Relaxed structures: Fm-3m TaC(100) on Fm-3m HfC(100)

5 cells of TaC(100) on 5 of HfC(100), with [03-1] along [01-3]; the film is strained by +4.0% and +4.0% in the plane and −1.0% along its normal. The learned potential PET-MAD placed the film on the substrate, for up to three pairs of terminations. DFT then relaxed up to 6 Å on each side of the interface, with the rest of the substrate held and the rest of the film rigid, and the same atoms of each slab alone.

The interface (55 C, 25 Hf and 30 Ta atoms), relaxed in r2SCAN+rVV10:
110
Lattice="3.2753 6.5507 0 -6.5507 3.2753 0 0 0 35.84" pbc="T T F"
Hf -0.001 0 6.648
C -1.639 1.635 6.567
Hf -3.276 3.275 6.648
Hf -0.001 3.275 6.648
C -4.915 4.91 6.567
C -1.639 4.91 6.567
C 1.636 4.91 6.567
Hf -3.276 6.551 6.648
Hf -0.001 6.551 6.648
C -1.639 8.185 6.567
Hf -1.637 1.639 8.906
C -3.277 3.273 8.851
C -0.002 3.273 8.851
Hf -4.913 4.914 8.906
Hf -1.637 4.914 8.906
Hf 1.638 4.914 8.906
C -3.277 6.548 8.851
C -0.002 6.548 8.851
C 3.273 6.548 8.851
Hf -1.637 8.189 8.906
Hf 0 0 11.184
C -1.638 1.638 11.184
Hf -3.275 3.275 11.184
Hf 0 3.275 11.184
C -4.913 4.913 11.184
C -1.638 4.913 11.184
C 1.638 4.913 11.184
Hf -3.275 6.551 11.184
Hf 0 6.551 11.184
C -1.638 8.188 11.184
Hf -1.66 1.662 13.479
C -3.28 3.267 13.507
C 0.008 3.271 13.512
Hf -4.884 4.926 13.473
Hf -1.637 4.911 13.527
Hf 1.621 4.892 13.475
C -3.283 6.555 13.506
C 0.004 6.56 13.512
C 3.271 6.551 13.534
Hf -1.622 8.169 13.473
Hf -0.024 0.022 15.64
C -1.632 4.917 15.728
C -1.642 1.697 15.844
Hf 0.021 3.223 15.771
Hf -3.341 3.252 15.805
C -4.859 4.903 15.807
C 1.587 4.884 15.843
Hf 0.041 6.54 15.779
Hf -3.277 6.613 15.796
C -1.642 8.163 15.815
C -1.685 5.117 17.137
Ta -1.701 2.163 18.26
C 0.469 2.166 18.254
C -4.043 2.855 18.275
Ta 1.139 4.593 18.28
Ta -3.989 5.036 18.321
C 1.211 6.7 18.256
Ta -1.285 7.3 18.324
C -3.399 7.433 18.284
Ta -3.027 9.697 18.595
Ta 0.459 2.296 20.509
C -1.756 2.498 20.469
Ta -3.901 2.865 20.511
C 0.846 4.471 20.476
C -3.724 5.101 20.484
Ta 1.08 6.702 20.518
C -1.126 7.072 20.483
Ta -3.382 7.285 20.524
Ta -1.43 4.793 20.609
C -3.088 9.71 20.571
C 0.523 2.175 22.704
Ta -1.749 2.443 22.708
C -4.044 2.825 22.706
Ta 0.907 4.488 22.702
C -1.435 4.792 22.684
Ta -3.781 5.098 22.697
C 1.174 6.753 22.708
Ta -1.14 7.126 22.689
C -3.404 7.393 22.712
Ta -3.066 9.699 22.699
Ta 0.529 2.168 24.904
C -1.763 2.496 24.904
Ta -4.056 2.823 24.904
C 0.857 4.461 24.904
Ta -1.436 4.788 24.904
C -3.729 5.116 24.904
Ta 1.184 6.753 24.904
C -1.108 7.081 24.904
Ta -3.401 7.409 24.904
C -3.073 9.701 24.904
C 0.529 2.168 27.126
Ta -1.763 2.494 27.061
C -4.057 2.823 27.126
Ta 0.858 4.46 27.061
C -1.436 4.788 27.126
Ta -3.728 5.114 27.061
C 1.184 6.753 27.126
Ta -1.107 7.08 27.061
C -3.401 7.408 27.126
Ta -3.073 9.7 27.061
Ta 0.533 2.17 29.162
Ta -4.053 2.825 29.162
Ta -1.433 4.79 29.162
Ta 1.188 6.755 29.162
Ta -3.398 7.411 29.162
C -1.761 2.495 29.363
C 0.859 4.46 29.363
C -3.726 5.115 29.363
C -1.106 7.08 29.363
C -3.071 9.7 29.363

The strained slab of Fm-3m TaC(100) alone (30 C and 30 Ta atoms), relaxed in r2SCAN+rVV10:
60
Lattice="3.2753 6.5507 0 -6.5507 3.2753 0 0 0 25.6" pbc="T T F"
C 0.496 2.193 7.265
C -4.089 2.848 7.265
C -1.469 4.813 7.265
C 1.151 6.779 7.265
C -3.434 7.433 7.265
Ta -1.796 2.521 7.431
Ta 0.824 4.486 7.431
Ta -3.762 5.141 7.431
Ta -1.141 7.106 7.431
Ta -3.107 9.726 7.431
Ta 0.496 2.193 9.529
C -1.797 2.52 9.473
Ta -4.089 2.848 9.529
C 0.824 4.486 9.473
Ta -1.469 4.813 9.529
C -3.762 5.141 9.473
Ta 1.151 6.778 9.529
C -1.141 7.106 9.473
Ta -3.434 7.433 9.529
C -3.107 9.726 9.473
C 0.496 2.193 11.715
Ta -1.797 2.521 11.679
C -4.089 2.848 11.715
Ta 0.824 4.486 11.679
C -1.469 4.814 11.715
Ta -3.762 5.141 11.679
C 1.151 6.779 11.715
Ta -1.141 7.106 11.679
C -3.434 7.434 11.715
Ta -3.107 9.726 11.679
Ta 0.496 2.193 13.898
C -1.797 2.521 13.898
Ta -4.089 2.848 13.898
C 0.824 4.486 13.898
Ta -1.469 4.813 13.898
C -3.762 5.141 13.898
Ta 1.151 6.779 13.898
C -1.142 7.106 13.898
Ta -3.434 7.434 13.898
C -3.107 9.726 13.898
C 0.496 2.193 16.12
Ta -1.796 2.519 16.055
C -4.09 2.848 16.12
Ta 0.825 4.484 16.055
C -1.47 4.813 16.12
Ta -3.761 5.139 16.055
C 1.151 6.778 16.12
Ta -1.141 7.105 16.055
C -3.435 7.433 16.12
Ta -3.106 9.725 16.055
Ta 0.499 2.195 18.156
Ta -4.086 2.85 18.156
Ta -1.466 4.815 18.156
Ta 1.154 6.78 18.156
Ta -3.431 7.436 18.156
C -1.794 2.52 18.356
C 0.826 4.485 18.356
C -3.759 5.14 18.356
C -1.139 7.105 18.356
C -3.104 9.726 18.356
